Relaxed point defects in InSbS4 (P2/m)

Each is one defect in a periodic cell, named by the atoms that it adds and removes. Nearby atoms may have rearranged, and its site needn't be the most stable one. Unless it was free, the lattice is the bulk crystal's, which may come from another functional.

One S vacancy (In8S31Sb8, charge +2), relaxed in r2SCAN+rVV10:
47
Lattice="-6.376 -7.3311 5.8886 6.376 -7.3311 -5.8886 6.3847 -7.3311 5.9286" pbc="T T T"
S 4.195 -10.982 -1.489
S 4.252 -7.346 -1.464
S 7.512 -9.041 -1.415
Sb 3.196 -5.496 -0.06
Sb 3.171 -12.821 -0.011
Sb 9.568 -12.826 -0.002
In 6.374 -11.019 -0.014
Sb 3.171 -9.195 -0.003
In 0.062 -7.358 -0.046
In 0.062 -3.63 -0.041
In 6.28 -7.497 0.192
S -1.177 -12.824 1.405
S 5.206 -12.825 1.438
S -1.153 -9.139 1.404
S -1.153 -1.85 1.409
S 5.165 -16.383 1.548
S 8.552 -14.671 1.474
S 2.146 -14.64 1.468
S 2.145 -11.007 1.473
S 8.553 -10.979 1.474
S 5.166 -9.266 1.545
S 2.222 -7.322 1.453
S 2.224 -3.669 1.455
S -0.931 -5.495 1.615
S 4.181 -18.299 4.401
S 7.556 -16.5 4.428
S 7.533 -12.824 4.44
S -2.124 -10.975 4.425
S 7.556 -9.15 4.43
S 4.18 -7.352 4.4
S -2.184 -7.335 4.403
S 1.172 -5.495 4.415
S 4.129 -14.532 4.503
S 4.13 -11.119 4.506
S 1.137 -9.279 4.478
In 6.376 -18.336 5.879
Sb 3.199 -16.499 5.901
Sb 3.201 -9.151 5.904
Sb -3.205 -9.127 5.886
In -0.002 -7.3 5.876
In -0.097 -10.822 6.085
Sb 3.484 -12.826 6.239
S -1.063 -12.826 7.271
S 2.162 -14.597 7.391
S 2.163 -11.054 7.393
S 1.165 -12.827 10.325
In -0.003 -14.646 11.769

One S vacancy (In8S31Sb8, charge -2), loosely relaxed in r2SCAN+rVV10:
47
Lattice="-6.376 -7.3311 5.8886 6.376 -7.3311 -5.8886 6.3847 -7.3311 5.9286" pbc="T T T"
S 4.204 -10.969 -1.469
S 7.509 -9.059 -1.374
S 4.331 -7.497 -1.427
Sb 3.196 -12.82 -0.026
Sb 9.57 -12.825 -0.015
In 6.375 -11.004 0.007
Sb 3.17 -9.159 0.025
Sb 3.182 -5.485 -0.016
In 6.347 -7.509 0.309
S 2.157 -14.616 1.449
S -1.131 -12.828 1.377
S -1.113 -9.196 1.407
S -1.265 -5.491 1.383
S -1.116 -1.792 1.397
S 8.579 -14.628 1.467
S 5.248 -12.828 1.456
S 2.147 -11.035 1.452
S 8.577 -11.016 1.461
S 2.1 -7.492 1.518
S 2.1 -3.496 1.535
S 5.158 -16.363 1.577
S 5.158 -9.285 1.579
S 4.171 -18.338 4.394
S 7.573 -16.495 4.442
S 4.234 -14.785 4.393
S 7.41 -12.83 4.416
S 4.239 -10.864 4.408
S -2.043 -10.819 4.447
S 7.573 -9.157 4.442
S -2.175 -7.351 4.431
S 4.174 -7.312 4.397
S 1.135 -5.494 4.409
S 1.129 -9.264 4.508
In 6.387 -18.324 5.835
Sb 3.232 -16.472 5.916
In 6.377 -14.658 5.877
Sb 3.119 -12.831 5.861
In 6.39 -10.996 5.883
Sb -3.208 -9.176 5.915
Sb 3.221 -9.172 5.917
In 0.004 -7.317 5.894
In -0.035 -10.812 6.193
S -0.773 -12.826 7.403
S 2.208 -14.85 7.478
S 2.205 -10.804 7.471
S 1.175 -12.822 10.289
In 0.018 -14.657 11.723

One S vacancy (In8S31Sb8, charge +1, atomic moments summing to 0.6 μB), relaxed in r2SCAN+rVV10:
47
Lattice="-6.376 -7.3311 5.8886 6.376 -7.3311 -5.8886 6.3847 -7.3311 5.9286" pbc="T T T"
S 4.192 -10.974 -1.492
S 7.511 -9.044 -1.418
S 4.276 -7.332 -1.428
Sb 3.183 -12.83 -0.029
Sb 9.571 -12.823 -0.01
In 6.386 -11.016 -0.039
Sb 3.174 -9.181 0.006
In 0.023 -7.341 -0.011
Sb 3.197 -5.496 -0.027
In 0.025 -3.645 -0.01
In 6.32 -7.511 0.251
S -1.167 -12.825 1.406
S 5.218 -12.824 1.422
S -1.145 -9.166 1.437
S -1.145 -1.822 1.439
S 5.157 -16.371 1.549
S 8.55 -14.651 1.461
S 2.147 -14.629 1.461
S 2.15 -11.024 1.456
S 8.553 -10.994 1.463
S 5.158 -9.281 1.544
S 2.21 -7.322 1.476
S -1.106 -5.492 1.501
S 2.213 -3.665 1.475
S 4.182 -18.311 4.402
S 4.226 -14.683 4.433
S 4.222 -10.97 4.441
S -2.183 -7.347 4.39
S 4.182 -7.337 4.404
S 1.169 -5.498 4.394
S 7.561 -16.481 4.459
S 7.553 -12.825 4.464
S -2.1 -10.987 4.464
S 1.136 -9.275 4.473
S 7.562 -9.168 4.461
In 6.368 -18.329 5.884
Sb 3.213 -16.483 5.906
Sb 3.212 -9.164 5.91
Sb -3.2 -9.133 5.894
In 0.004 -7.306 5.852
In 6.368 -7.321 5.886
Sb 3.309 -12.832 6.025
In -0.054 -10.808 6.143
S -1.053 -12.825 7.302
S 2.163 -14.72 7.44
S 2.17 -10.937 7.439
S 1.166 -12.826 10.32

One S vacancy (In8S31Sb8, charge -1, atomic moments summing to 0.7 μB), loosely relaxed in r2SCAN+rVV10:
47
Lattice="-6.376 -7.3311 5.8886 6.376 -7.3311 -5.8886 6.3847 -7.3311 5.9286" pbc="T T T"
S 4.199 -10.968 -1.473
S 7.513 -9.052 -1.41
S 4.316 -7.41 -1.412
Sb 3.191 -12.829 -0.032
Sb 9.581 -12.826 -0.013
In 6.393 -11.004 -0.029
Sb 3.175 -9.156 0.023
Sb 3.188 -5.491 -0.003
In 6.358 -7.515 0.295
S -1.14 -12.826 1.411
S 5.243 -12.826 1.422
S 2.15 -11.033 1.447
S -1.132 -9.187 1.435
S -1.272 -5.494 1.374
S -1.131 -1.801 1.432
S 2.15 -14.62 1.453
S 8.569 -14.63 1.464
S 8.572 -11.016 1.459
S 2.147 -7.41 1.515
S 2.149 -3.576 1.52
S 5.16 -16.363 1.561
S 5.16 -9.287 1.558
S 4.173 -18.325 4.402
S 4.264 -14.792 4.397
S 4.263 -10.857 4.407
S -2.175 -7.354 4.414
S 4.177 -7.323 4.401
S 1.155 -5.496 4.392
S 7.57 -16.49 4.471
S 7.488 -12.827 4.452
S -2.061 -10.907 4.473
S 1.135 -9.271 4.477
S 7.571 -9.162 4.472
Sb 3.125 -12.831 5.821
In 6.369 -18.327 5.868
Sb 3.22 -16.47 5.916
In 6.378 -14.66 5.91
In 6.383 -10.992 5.913
Sb -3.2 -9.163 5.914
Sb 3.216 -9.173 5.917
In 0.017 -7.318 5.86
In 6.373 -7.322 5.868
In -0.022 -10.804 6.186
S -0.91 -12.826 7.36
S 2.19 -14.82 7.467
S 2.192 -10.833 7.464
S 1.168 -12.822 10.305

One Sb vacancy (In8S32Sb7, charge -5), relaxed in r2SCAN+rVV10:
47
Lattice="-6.376 -7.3311 5.8886 6.376 -7.3311 -5.8886 6.3847 -7.3311 5.9286" pbc="T T T"
S 4.355 -10.795 -1.459
S 4.259 -7.324 -1.393
S 7.498 -12.83 -1.345
S 7.462 -9.205 -1.254
Sb 9.57 -12.834 0.027
Sb 3.187 -9.289 0.007
Sb 3.189 -5.497 0.007
In 6.224 -14.568 0.231
In 6.221 -11.097 0.231
In 6.349 -7.363 0.196
S -1.08 -9.207 1.277
S -1.094 -5.501 1.335
S -1.08 -1.8 1.276
S -1.123 -12.828 1.365
S 2.12 -7.323 1.409
S 2.117 -3.678 1.417
S 2.023 -14.872 1.473
S 8.641 -14.671 1.547
S 8.638 -10.997 1.546
S 2.023 -10.793 1.477
S 5.166 -16.528 1.628
S 5.164 -9.135 1.627
S 5.475 -12.833 1.808
S 7.597 -16.467 4.315
S 7.597 -9.195 4.318
S 4.126 -18.326 4.4
S 4.142 -14.644 4.39
S 7.606 -12.835 4.36
S 4.145 -11.021 4.39
S -2.022 -7.54 4.435
S 4.123 -7.339 4.396
S -2.115 -11.009 4.49
S 1.097 -12.833 4.572
S 1.085 -9.131 4.635
In 6.542 -18.429 5.716
In 6.414 -14.695 5.752
In 6.417 -10.972 5.753
Sb 3.196 -16.53 5.92
Sb 3.195 -12.831 5.916
Sb -3.188 -9.05 5.898
Sb 3.197 -9.133 5.917
In -0.03 -10.973 6.084
S 2.246 -14.643 7.445
S 2.245 -11.019 7.443
S -1.221 -12.834 7.473
S 0.914 -12.833 10.026
In 0.162 -14.566 11.605

One Sb vacancy (In8S32Sb7, charge -4, atomic moments summing to 0.6 μB), relaxed in r2SCAN+rVV10:
47
Lattice="-6.376 -7.3311 5.8886 6.376 -7.3311 -5.8886 6.3847 -7.3311 5.9286" pbc="T T T"
S 4.329 -10.831 -1.455
S 7.501 -12.832 -1.356
S 4.253 -7.322 -1.405
S 7.481 -9.191 -1.282
Sb 9.569 -12.833 0.027
Sb 3.19 -9.293 0.006
Sb 3.189 -5.506 0.005
In 6.245 -14.598 0.175
In 6.244 -11.067 0.175
In 6.353 -7.355 0.173
S -1.099 -9.196 1.303
S -1.1 -1.807 1.304
S -1.124 -12.832 1.372
S 2.127 -7.322 1.417
S -1.106 -5.502 1.354
S 2.126 -3.684 1.408
S 2.05 -14.834 1.473
S 8.626 -14.666 1.543
S 8.625 -11.001 1.546
S 2.053 -10.83 1.471
S 5.182 -16.521 1.605
S 5.181 -9.143 1.603
S 5.485 -12.833 1.794
S 7.581 -16.474 4.342
S 7.583 -9.191 4.345
S 4.137 -18.33 4.403
S 4.147 -14.652 4.398
S 7.58 -12.831 4.361
S 4.145 -11.012 4.39
S -2.047 -7.501 4.435
S 4.137 -7.335 4.402
S -2.124 -11.014 4.493
S 1.11 -12.833 4.557
S 1.105 -9.142 4.606
In 6.522 -18.402 5.769
In 6.408 -14.687 5.776
In 6.402 -10.977 5.773
Sb 3.195 -16.525 5.922
Sb 3.196 -12.828 5.916
Sb 3.196 -9.144 5.918
Sb -3.186 -9.037 5.898
In -0.018 -10.978 6.064
S 2.239 -14.649 7.438
S 2.242 -11.013 7.443
S -1.199 -12.831 7.473
S 0.9 -12.834 10.041
In 0.145 -14.594 11.659

One In vacancy (In7S32Sb8, charge -3), relaxed in r2SCAN+rVV10:
47
Lattice="-6.376 -7.3311 5.8886 6.376 -7.3311 -5.8886 6.3847 -7.3311 5.9286" pbc="T T T"
S 5.171 -9.189 -4.39
S 4.221 -10.979 -1.455
S 4.19 -7.331 -1.461
S 7.563 -12.824 -1.401
S 7.546 -9.157 -1.424
Sb 3.102 -12.898 -0.019
In -0.001 -11.161 0
In 6.381 -11.014 0.023
Sb 3.176 -9.193 -0.001
In 0.001 -7.332 0.001
In 6.379 -7.331 0.022
Sb 3.174 -5.469 -0.004
Sb 9.66 -12.896 0.058
S 5.199 -12.826 1.443
S -1.135 -9.177 1.436
S -1.136 -5.485 1.43
S 2.208 -14.663 1.469
S 8.529 -14.663 1.536
S -1.205 -12.804 1.501
S 2.18 -10.994 1.492
S 8.54 -10.982 1.5
S 5.215 -9.158 1.47
S 2.181 -7.331 1.476
S 2.179 -3.669 1.492
S 4.205 -18.324 4.437
S -2.154 -11.015 4.431
S 4.206 -11.002 4.433
S 7.59 -9.19 4.424
S -2.145 -7.333 4.392
S 7.52 -16.51 4.497
S 4.202 -14.661 4.459
S 1.168 -12.84 4.456
S 7.519 -12.818 4.493
S 1.185 -9.168 4.485
S 4.176 -7.332 4.461
Sb 3.209 -16.527 5.935
Sb 3.204 -12.795 5.932
In 0.007 -10.984 5.907
In 6.385 -10.833 5.926
Sb -3.276 -9.098 5.869
Sb 3.283 -9.099 5.946
In 0.004 -7.33 5.907
S -1.177 -9.17 7.326
S 2.194 -14.662 7.391
S -1.163 -12.835 7.356
S 2.163 -11.009 7.391
S 1.214 -12.805 10.317

One interstitial S atom (In8S33Sb8, charge -2), loosely relaxed in r2SCAN+rVV10:
49
Lattice="-6.376 -7.3311 5.8886 6.376 -7.3311 -5.8886 6.3847 -7.3311 5.9286" pbc="T T T"
S 4.371 -11.297 -1.602
S 4.253 -7.25 -1.508
S 7.474 -12.903 -1.265
S 7.524 -9.218 -1.33
Sb 3.231 -9.392 -0.247
Sb 3.198 -12.936 -0.107
Sb 3.231 -5.464 -0.122
Sb 9.568 -12.842 0.075
In 6.335 -7.355 0.113
In 6.372 -11.038 0.168
In 6.376 -14.709 0.265
S -1.123 -5.622 1.201
S 2.121 -11.308 1.346
S 2.13 -14.694 1.412
S -1.107 -12.769 1.382
S -0.372 -8.938 1.401
S 2.102 -3.609 1.436
S 5.139 -12.886 1.516
S 5.215 -9.196 1.495
S -1.115 -1.857 1.468
S 5.096 -16.517 1.627
S 8.625 -14.68 1.619
S 8.548 -11.107 1.578
S 1.925 -6.483 1.812
S 1.662 -8.451 1.878
S 7.354 -16.559 4.086
S 3.985 -14.536 4.222
S 7.555 -12.758 4.278
S 4.168 -18.531 4.374
S -2.12 -10.918 4.436
S 4.102 -10.937 4.423
S 7.521 -9.183 4.429
S -2.101 -7.436 4.438
S 1.044 -12.796 4.526
S 4.122 -7.416 4.486
S 1.055 -9.237 4.73
In 6.233 -14.634 5.251
In 6.425 -18.397 5.629
In 6.344 -11.018 5.829
Sb 3.128 -12.847 5.867
Sb -3.223 -9.186 5.908
In 6.352 -7.343 5.869
Sb 3.177 -16.512 5.956
Sb 3.185 -9.203 6.034
In -0.02 -11.042 6.174
S 2.141 -14.562 7.412
S -1.2 -12.86 7.439
S 2.25 -11.067 7.492
S 1.178 -12.965 10.205

One interstitial S atom (In8S33Sb8, charge -1, atomic moments summing to 0.7 μB), loosely relaxed in r2SCAN+rVV10:
49
Lattice="-6.376 -7.3311 5.8886 6.376 -7.3311 -5.8886 6.3847 -7.3311 5.9286" pbc="T T T"
S 4.326 -11.206 -1.592
S 4.193 -7.314 -1.479
S 7.472 -12.89 -1.282
S 7.531 -9.221 -1.327
Sb 3.214 -9.401 -0.215
Sb 3.2 -12.95 -0.113
Sb 3.211 -5.444 -0.113
Sb 9.566 -12.841 0.074
In 6.343 -7.356 0.086
In 6.387 -14.704 0.245
In 6.385 -11.041 0.159
S -1.142 -5.61 1.222
S 2.157 -11.276 1.333
S 2.133 -14.698 1.405
S -1.112 -12.783 1.407
S -0.336 -8.933 1.419
S 2.114 -3.615 1.436
S 5.138 -12.881 1.497
S 5.156 -9.205 1.472
S -1.122 -1.864 1.469
S 5.114 -16.519 1.599
S 8.619 -14.677 1.611
S 8.541 -11.112 1.588
S 1.923 -6.468 1.822
S 1.696 -8.449 1.871
S 7.46 -16.568 4.172
S 4.009 -14.556 4.224
S 7.551 -12.766 4.292
S 4.188 -18.514 4.384
S -2.118 -10.94 4.42
S 4.106 -10.941 4.424
S 7.52 -9.183 4.428
S -2.099 -7.442 4.42
S 1.047 -12.807 4.493
S 4.115 -7.404 4.474
S 1.062 -9.23 4.707
In 6.226 -14.619 5.293
In 6.412 -18.424 5.666
In 6.335 -11.012 5.839
Sb 3.122 -12.854 5.859
Sb -3.218 -9.188 5.895
In 6.335 -7.356 5.874
Sb 3.178 -16.508 5.979
Sb 3.184 -9.196 6.024
In -0.01 -11.046 6.135
S 2.116 -14.555 7.416
S -1.211 -12.863 7.398
S 2.239 -11.068 7.472
S 1.178 -12.961 10.221

One interstitial Sb atom (In8S32Sb9, charge +5), loosely relaxed in r2SCAN+rVV10:
49
Lattice="-6.376 -7.3311 5.8886 6.376 -7.3311 -5.8886 6.3847 -7.3311 5.9286" pbc="T T T"
S 5.335 -9.165 -4.229
S 4.22 -11.07 -1.587
S 4.219 -7.263 -1.59
S 7.457 -9.164 -1.434
Sb 3.124 -9.165 -0.41
In 6.392 -11.075 -0.116
Sb 3.27 -12.912 -0.039
Sb 3.275 -5.421 -0.041
In 0.13 -14.689 0.133
Sb 9.484 -12.752 0.074
In 0.128 -3.643 0.133
In 6.374 -14.587 0.15
S 5.09 -9.167 1.338
S -1.2 -12.848 1.368
S 2.132 -10.865 1.385
S -1.181 -9.165 1.38
S 2.133 -7.466 1.385
S -1.201 -5.484 1.368
S 2.282 -14.65 1.534
S 5.209 -12.72 1.495
S 8.484 -10.979 1.511
S 2.282 -3.684 1.53
S 8.544 -14.595 1.624
Sb 3.192 -9.165 2.962
S 7.422 -16.496 4.263
S 4.101 -18.344 4.393
S 4.101 -14.649 4.396
S 1.173 -12.722 4.423
S -2.099 -10.977 4.417
S -2.098 -7.353 4.42
S 1.174 -5.611 4.421
S 4.253 -10.865 4.536
S 7.561 -9.166 4.541
S 4.251 -7.465 4.538
S 7.581 -20.146 4.553
S 7.583 -12.848 4.553
S 1.293 -9.167 4.584
In 6.255 -18.305 5.79
In 6.257 -14.688 5.791
In 0.012 -14.588 5.772
Sb 3.141 -16.498 5.906
Sb -3.141 -9.166 5.908
Sb 3.109 -12.907 5.962
In -0.004 -11.077 6.039
Sb 3.258 -9.167 6.333
S 2.107 -14.682 7.394
S -1.167 -12.943 7.387
S -1.075 -9.165 7.351
S 2.164 -11.068 7.514

One interstitial Sb atom (In8S32Sb9, charge +3), loosely relaxed in r2SCAN+rVV10:
49
Lattice="-6.376 -7.3311 5.8886 6.376 -7.3311 -5.8886 6.3847 -7.3311 5.9286" pbc="T T T"
S 5.292 -9.127 -4.403
S 4.2 -11.003 -1.513
S 7.466 -9.122 -1.465
S 4.254 -7.262 -1.444
Sb 3.229 -12.886 -0.092
Sb 9.501 -12.816 -0.076
Sb 3.23 -9.118 -0.096
In 6.361 -10.998 -0.007
In 0.022 -3.668 0.022
Sb 3.167 -5.546 0.102
In 6.351 -14.611 0.163
In 6.357 -7.388 0.157
S -1.089 -12.788 1.282
S 2.104 -11 1.306
S -1.09 -9.206 1.275
S 8.588 -10.988 1.445
S 2.127 -7.404 1.442
S 2.128 -14.59 1.459
S 8.598 -14.604 1.515
S 5.159 -12.772 1.488
S 5.158 -9.221 1.483
S -1.079 -5.536 1.49
S 2.187 -3.666 1.519
S 5.17 -16.414 1.643
Sb 0.008 -11 2.954
S 4.105 -18.329 4.288
S 7.6 -16.409 4.313
S 4.165 -14.614 4.409
S -2.121 -7.404 4.439
S 4.167 -7.379 4.429
S 1.088 -5.548 4.429
S 7.615 -12.773 4.46
S 4.176 -10.999 4.503
S 7.615 -9.221 4.465
S 1.104 -12.785 4.626
S -2.097 -10.992 4.588
S 1.099 -9.21 4.629
In 6.381 -18.327 5.445
Sb 3.129 -16.499 5.805
In 6.399 -14.601 5.78
In 6.409 -7.39 5.79
Sb 3.28 -12.839 6.019
Sb 3.271 -9.166 6.022
Sb -3.21 -9.109 5.999
In 0 -10.996 6.388
S 2.222 -14.722 7.404
S -1.205 -12.917 7.522
S 2.288 -11.006 7.529
S 1.223 -12.914 10.206

One interstitial Sb atom (In8S32Sb9, charge +4, atomic moments summing to 0.7 μB), loosely relaxed in r2SCAN+rVV10:
49
Lattice="-6.376 -7.3311 5.8886 6.376 -7.3311 -5.8886 6.3847 -7.3311 5.9286" pbc="T T T"
S 5.312 -9.167 -4.21
S 4.221 -11.083 -1.605
S 4.224 -7.25 -1.614
S 7.489 -9.164 -1.49
Sb 3.15 -9.162 -0.414
Sb 3.246 -12.914 -0.061
In 6.402 -11.058 -0.134
Sb 3.249 -5.43 -0.063
Sb 9.517 -12.751 0.096
In 0.108 -14.673 0.169
In 6.358 -14.605 0.167
In 0.105 -3.66 0.166
S 2.135 -10.9 1.325
S -1.163 -9.164 1.329
S 5.134 -9.166 1.283
S 2.132 -7.432 1.331
S -1.173 -12.807 1.415
S -1.176 -5.526 1.413
S 5.266 -16.499 1.519
S 2.274 -14.634 1.548
S 5.199 -12.715 1.468
S 8.49 -10.96 1.501
S 2.277 -3.698 1.535
S 8.535 -14.574 1.642
Sb 3.192 -9.164 2.963
S 7.441 -16.498 4.243
S 4.11 -18.356 4.379
S 4.111 -14.64 4.386
S -2.11 -10.956 4.431
S -2.106 -7.376 4.422
S 7.559 -20.189 4.512
S 7.561 -12.803 4.51
S 1.187 -12.716 4.453
S 1.188 -5.617 4.456
S 4.25 -10.897 4.598
S 1.247 -9.166 4.639
S 7.542 -9.167 4.589
S 4.253 -7.432 4.598
In 6.277 -18.323 5.757
In 6.281 -14.669 5.758
In 0.022 -14.603 5.752
Sb 3.148 -16.501 5.877
Sb -3.149 -9.16 5.935
Sb 3.137 -12.908 5.983
In -0.015 -11.059 6.057
Sb 3.227 -9.163 6.338
S 2.113 -14.705 7.383
S -1.177 -12.947 7.357
S 2.162 -11.084 7.532

One interstitial In atom (In9S32Sb8, charge +3), loosely relaxed in r2SCAN+rVV10:
49
Lattice="-6.376 -7.3311 5.8886 6.376 -7.3311 -5.8886 6.3847 -7.3311 5.9286" pbc="T T T"
S 5.304 -9.167 -4.187
S 4.228 -11.088 -1.615
S 4.227 -7.245 -1.621
S 7.499 -9.163 -1.486
Sb 3.149 -9.164 -0.406
Sb 3.233 -12.884 -0.051
In 6.397 -11.048 -0.114
Sb 3.238 -5.453 -0.051
In 6.367 -14.612 0.149
Sb 9.524 -12.775 0.086
In 0.08 -14.673 0.164
In 0.077 -3.66 0.161
S 2.141 -10.887 1.308
S -1.148 -9.164 1.329
S 5.113 -9.165 1.268
S 2.143 -7.444 1.31
S -1.17 -12.795 1.419
S -1.174 -5.537 1.418
S 5.26 -16.499 1.517
S 2.257 -14.621 1.546
S 5.2 -12.729 1.472
S 8.508 -10.956 1.492
S 2.257 -3.71 1.538
S 8.534 -14.574 1.651
In 3.191 -9.166 2.963
S 7.453 -16.496 4.222
S 4.127 -18.373 4.377
S 4.126 -14.625 4.388
S 1.183 -12.732 4.442
S -2.126 -10.953 4.444
S -2.125 -7.376 4.439
S 1.183 -5.601 4.447
S 7.552 -20.201 4.502
S 7.557 -12.794 4.502
S 4.241 -10.887 4.614
S 7.53 -9.167 4.59
S 4.24 -7.441 4.618
S 1.269 -9.168 4.655
In 6.303 -18.322 5.759
In 6.309 -14.67 5.762
In 0.015 -14.61 5.771
Sb 3.17 -16.505 5.865
Sb -3.169 -9.162 5.948
Sb 3.144 -12.878 5.973
In -0.006 -11.055 6.039
Sb 3.232 -9.167 6.331
S 2.133 -14.71 7.367
S -1.176 -12.933 7.367
S 2.157 -11.085 7.544

One interstitial In atom (In9S32Sb8, charge +1), loosely relaxed in r2SCAN+rVV10:
49
Lattice="-6.376 -7.3311 5.8886 6.376 -7.3311 -5.8886 6.3847 -7.3311 5.9286" pbc="T T T"
S 5.294 -9.167 -4.275
S 4.319 -11.229 -1.601
S 4.32 -7.101 -1.6
S 7.522 -12.868 -1.366
S 7.476 -9.164 -1.397
Sb 3.12 -9.163 -0.539
Sb 3.222 -12.839 -0.015
Sb 3.221 -5.494 -0.012
In 0.067 -14.673 0.062
Sb 9.525 -12.775 0.078
In 6.342 -11.003 0.061
In 6.341 -7.328 0.063
In 0.066 -3.66 0.062
In 6.361 -14.611 0.152
S -1.114 -9.165 1.295
S -1.147 -12.797 1.353
S 2.034 -11.073 1.422
S 2.033 -7.259 1.425
S -1.15 -5.535 1.353
S 5.246 -16.498 1.513
S 2.214 -14.645 1.51
S 8.579 -10.972 1.535
S 2.214 -3.687 1.51
S 8.557 -14.608 1.629
S 5.178 -12.789 1.55
S 5.449 -9.166 1.63
In 3.201 -9.166 2.75
S 7.354 -16.495 4.135
S 4.103 -18.356 4.374
S 4.101 -14.638 4.376
S 7.57 -12.78 4.45
S 1.143 -12.799 4.518
S -2.128 -10.966 4.468
S 7.548 -9.166 4.523
S -2.131 -7.368 4.463
S 4.203 -10.904 4.556
S 1.265 -9.165 4.593
S 4.202 -7.427 4.557
In 6.339 -18.318 5.698
In 6.339 -14.674 5.698
Sb 3.17 -16.499 5.886
Sb -3.178 -9.166 5.927
Sb 3.144 -12.884 5.967
In -0.009 -11.053 6.042
Sb 3.228 -9.167 6.23
S 2.204 -14.693 7.422
S -1.198 -12.871 7.438
S 2.184 -11.052 7.522
S 1.192 -12.884 10.338

One interstitial In atom (In9S32Sb8, charge +2, atomic moments summing to 0.7 μB), loosely relaxed in r2SCAN+rVV10:
49
Lattice="-6.376 -7.3311 5.8886 6.376 -7.3311 -5.8886 6.3847 -7.3311 5.9286" pbc="T T T"
S 5.331 -9.165 -4.174
S 4.244 -11.124 -1.62
S 4.241 -7.21 -1.619
S 7.51 -9.166 -1.474
Sb 3.151 -9.168 -0.408
In 6.387 -11.044 -0.092
Sb 3.235 -12.87 -0.046
Sb 3.236 -5.46 -0.048
In 6.374 -14.618 0.128
Sb 9.524 -12.789 0.081
In 0.068 -14.677 0.172
In 0.068 -3.654 0.172
S 2.125 -10.926 1.337
S -1.139 -9.165 1.333
S 5.171 -9.166 1.321
S 2.127 -7.405 1.335
S -1.162 -12.783 1.415
S -1.162 -5.549 1.413
S 5.248 -16.497 1.508
S 2.258 -14.626 1.537
S 5.204 -12.753 1.476
S 8.521 -10.956 1.487
S 2.256 -3.71 1.539
S 8.521 -14.544 1.653
In 3.191 -9.165 2.959
S 7.422 -16.497 4.205
S 4.126 -18.371 4.384
S 4.125 -14.623 4.386
S 1.18 -12.753 4.447
S -2.135 -10.957 4.436
S -2.137 -7.377 4.44
S 1.18 -5.579 4.447
S 7.545 -20.212 4.507
S 7.545 -12.781 4.506
S 4.254 -10.921 4.59
S 1.217 -9.165 4.605
S 7.519 -9.166 4.589
S 4.254 -7.409 4.591
In 6.315 -18.316 5.75
In 6.317 -14.677 5.75
In 0.009 -14.619 5.796
Sb 3.181 -16.498 5.871
Sb -3.176 -9.17 5.939
Sb 3.147 -12.871 5.97
In -0.003 -11.044 6.016
Sb 3.23 -9.165 6.33
S 2.144 -14.706 7.374
S -1.172 -12.909 7.364
S 2.143 -11.117 7.542

S in place of one In atom (In7S33Sb8, charge +1), relaxed in r2SCAN+rVV10:
48
Lattice="-6.376 -7.3311 5.8886 6.376 -7.3311 -5.8886 6.3847 -7.3311 5.9286" pbc="T T T"
S 5.308 -9.05 -4.472
S 4.176 -11.022 -1.484
S 4.2 -7.334 -1.472
S 7.535 -9.18 -1.419
Sb 3.157 -12.83 0.003
Sb 9.598 -12.834 0.024
In 6.381 -11.019 0.018
Sb 3.192 -9.166 0.002
In 0.004 -7.333 -0.004
In 6.38 -7.33 0.021
Sb 3.193 -5.501 0
S -1.068 -12.943 1.413
S -1.16 -9.18 1.447
S -1.163 -5.487 1.446
S 2.006 -14.661 1.457
S 8.595 -14.662 1.493
S 5.183 -12.853 1.469
S 2.169 -11.009 1.474
S 8.587 -11.031 1.52
S 5.222 -9.183 1.454
S 2.197 -7.333 1.489
S 2.167 -3.66 1.474
S 4.215 -18.341 4.449
S 4.186 -14.663 4.446
S -2.201 -10.971 4.408
S -2.215 -7.334 4.43
S 1.196 -5.521 4.449
S 7.545 -16.508 4.468
S 1.158 -12.815 4.464
S 7.544 -12.817 4.47
S 4.213 -10.987 4.454
S 1.193 -9.144 4.457
S 7.452 -9.057 4.499
S 4.368 -7.332 4.459
In 6.388 -18.327 5.919
Sb 3.186 -16.5 5.927
Sb 3.181 -12.829 5.924
In 0.004 -10.982 5.909
In 6.386 -10.999 5.923
Sb -3.225 -9.165 5.894
Sb 3.221 -9.159 5.917
In 0.003 -7.33 5.904
S 6.38 -7.331 5.928
S -1.157 -12.814 7.348
S 2.184 -14.667 7.401
S 2.211 -10.964 7.409
S -1.193 -9.141 7.352
S 1.077 -12.941 10.386

Sb in place of one S atom (In8S31Sb9, charge -1, atomic moments summing to 1.3 μB), loosely relaxed in r2SCAN+rVV10:
48
Lattice="-6.376 -7.3311 5.8886 6.376 -7.3311 -5.8886 6.3847 -7.3311 5.9286" pbc="T T T"
S 4.266 -11.084 -1.452
S 7.434 -12.829 -1.377
S 7.496 -9.041 -1.369
S 4.306 -7.326 -1.426
Sb 3.258 -12.83 0.023
Sb 9.461 -12.831 -0.008
Sb 3.194 -9.118 -0.038
Sb 3.179 -5.494 -0.029
In 6.362 -14.671 0.14
In 6.365 -10.984 0.138
In 6.367 -7.513 0.347
S -1.154 -5.495 1.322
S -1.119 -9.145 1.469
S 2.168 -7.234 1.457
S 2.174 -3.759 1.464
S -1.113 -1.847 1.454
S 5.224 -16.416 1.644
S 8.542 -14.774 1.557
S 2.097 -14.599 1.631
S -0.995 -12.823 1.636
S 5.237 -12.824 1.594
S 2.097 -11.047 1.622
S 8.547 -10.878 1.554
S 5.222 -9.235 1.634
Sb 1.026 -12.824 3.02
S 4.176 -18.271 4.436
S 7.484 -16.48 4.403
S 4.236 -14.788 4.389
S 7.601 -12.833 4.372
S 4.237 -10.864 4.398
S 7.48 -9.175 4.403
S 4.184 -7.383 4.434
S -2.105 -7.236 4.435
S 7.515 -20.15 4.55
S -2.069 -10.993 4.469
S 1.113 -9.292 4.528
In 6.397 -14.667 5.837
In 6.407 -10.993 5.833
In 6.345 -18.261 5.858
Sb 3.197 -12.834 5.867
Sb -3.186 -9.202 5.855
In 6.352 -7.385 5.855
Sb 3.217 -16.463 5.952
Sb 3.214 -9.182 5.951
In -0.009 -10.813 6.256
S -1.069 -12.832 7.32
S 2.212 -14.704 7.481
S 2.223 -10.952 7.479
